Relaxed surfaces of CaCo2O4 (I41/a)

Miller indices refer to the conventional cell with roughly a = 5.8 Å, c = 9.6 Å. A slab's termination, or an adsorbate's site, needn't be the most stable one. Unless it was free, the lattice is the bulk crystal's, which may come from another functional.

A (103) slab with H added as an adsorbate (12 Ca, 24 Co, 1 H and 48 O atoms, net moment 1 μB), relaxed in r2SCAN+U with the first 23 atoms held:
85
Lattice="10.1907 0 0 3.1835 10.9376 0 0 0 23.3487" pbc="T T F"
O 4.569 2.086 6.338
O 6.468 0.257 6.416
Co 6.402 2.053 6.486
O 8.266 5.224 6.596
O 10.391 7.262 6.582
O 4.626 7.497 6.587
O 8.264 1.972 6.687
Ca 2.499 6.813 7.294
Ca 0.795 1.448 7.411
Co 4.329 3.459 7.517
O 10.478 3.632 7.468
O 11.796 9.317 7.488
Co 7.89 0.3 7.56
O 6.341 3.551 7.604
Co 8.494 3.674 7.595
Co 5.067 8.836 7.567
Co 9.456 6.07 7.666
Co 10.075 8.65 7.669
Ca 6.136 5.884 7.839
O 8.386 8.781 7.762
O 5.386 10.568 7.816
Ca 4.534 0.153 7.959
O 3.805 5.061 8.058
O 9.402 0.478 8.65
O 11.03 5.912 8.698
Co 11.376 4.118 8.974
O 6.689 0.334 9.075
O 4.232 2.302 9.061
O 8.293 5.912 9.073
O 3.271 7.964 9.149
O 5.921 7.958 9.059
Co 12.915 9.69 9.057
O 1.566 2.347 9.251
O 8.497 3.287 9.445
O 10.24 8.705 9.548
Ca 6.33 2.528 10.076
O 5.648 4.904 10.14
Co 3.778 5.031 10.127
Ca 7.999 8.059 10.135
Co 4.715 7.517 10.301
O 7.093 10.457 10.297
Co 3.011 2.075 10.398
Co 8.923 4.787 10.421
Co 10.49 10.265 10.475
O 2.01 4.556 10.557
Ca 9.812 1.637 10.672
Ca 11.447 7.041 10.736
O 3.434 10.149 10.681
Co 5.302 10.229 10.736
O 7.705 0.863 11.425
O 9.412 6.261 11.434
O 3.492 6.715 11.369
O 6.122 7.163 11.457
O 4.433 1.75 11.596
O 1.738 1.815 11.701
Co 6.369 5.383 11.724
O 9.443 3.666 11.759
O 10.976 9.164 11.874
Co 7.925 10.902 11.861
O 6.612 3.619 12.148
O 8.177 9.132 12.235
Ca 1.498 3.994 12.752
O 5.306 10.124 12.833
Ca 2.907 9.299 12.989
Co 8.125 3.913 13.14
Co 7.831 0.591 13.275
Co 1.64 0.842 13.301
O 3.756 4.411 13.335
O 7.4 5.696 13.289
Co 3.615 6.173 13.267
Co 9.334 6.252 13.322
O 11.705 6.392 13.289
O 5.768 0.29 13.389
O 9.858 0.769 13.416
Co 9.68 9.331 13.368
Ca 5.15 2.637 13.51
Ca 6.494 8.083 13.494
O 4.258 7.648 13.957
O 7.936 2.327 14.206
O 9.657 4.276 14.194
H 11.569 6.702 14.193
O 9.119 7.739 14.246
Co 9.789 2.39 14.327
O 11.128 9.983 14.281
O 1.415 2.294 14.435

A (103) slab (12 Ca, 24 Co and 48 O atoms), relaxed in r2SCAN+U with the first 23 atoms held:
84
Lattice="10.1907 0 0 3.1835 10.9376 0 0 0 23.3487" pbc="T T F"
O 4.569 2.086 6.338
O 6.468 0.257 6.416
Co 6.402 2.053 6.486
O 8.266 5.224 6.596
O 10.391 7.262 6.582
O 4.626 7.497 6.587
O 8.264 1.972 6.687
Ca 2.499 6.813 7.294
Ca 0.795 1.448 7.411
Co 4.329 3.459 7.517
O 10.478 3.632 7.468
O 11.796 9.317 7.488
Co 7.89 0.3 7.56
O 6.341 3.551 7.604
Co 8.494 3.674 7.595
Co 5.067 8.836 7.567
Co 9.456 6.07 7.666
Co 10.075 8.65 7.669
Ca 6.136 5.884 7.839
O 8.386 8.781 7.762
O 5.386 10.568 7.816
Ca 4.534 0.153 7.959
O 3.805 5.061 8.058
O 9.405 0.462 8.654
O 11.023 5.899 8.702
Co 11.375 4.104 8.983
O 8.247 5.889 9.02
O 6.679 0.352 9.062
O 4.232 2.34 9.08
O 5.869 7.957 9.083
Co 12.901 9.666 9.069
O 3.209 7.915 9.223
O 1.555 2.334 9.261
O 8.504 3.278 9.46
O 10.246 8.72 9.542
Ca 6.338 2.539 10.122
Co 3.797 4.982 10.137
Ca 7.974 8.103 10.08
O 5.666 4.878 10.219
Co 4.686 7.498 10.343
O 7.081 10.515 10.258
Co 3.001 2.097 10.417
Co 8.896 4.806 10.393
Co 10.49 10.288 10.455
O 2.027 4.526 10.568
Ca 9.82 1.655 10.697
Ca 11.436 7.007 10.732
O 3.435 10.133 10.67
Co 5.299 10.208 10.701
O 9.249 6.396 11.237
O 7.699 0.887 11.397
O 3.496 6.675 11.467
O 6.129 7.167 11.476
O 4.437 1.793 11.608
O 1.733 1.823 11.723
Co 4.739 -0.001 11.828
O 9.478 3.788 11.782
Co 6.471 5.406 11.759
O 10.986 9.217 11.875
O 8.189 9.165 12.154
O 6.701 3.67 12.265
O 5.331 10.043 12.765
Ca 1.443 3.991 12.867
O 11.088 6.347 13.044
Ca 2.889 9.217 13.038
Co 9.377 6.508 13.072
Co 7.847 0.509 13.228
O 7.654 5.753 13.223
Co 1.657 0.753 13.267
Co 8.26 3.851 13.298
Co 3.82 6.134 13.266
Co 9.652 9.341 13.343
O 5.753 0.291 13.361
O 9.878 0.586 13.354
Ca 5.19 2.616 13.537
O 3.726 4.396 13.457
Ca 6.568 8.145 13.504
O 4.343 7.595 14.035
O 7.944 2.193 14.202
O 8.969 7.82 14.205
O 11.083 9.944 14.296
Co 9.809 2.136 14.405
O 9.725 3.925 14.399
O 1.451 2.095 14.489
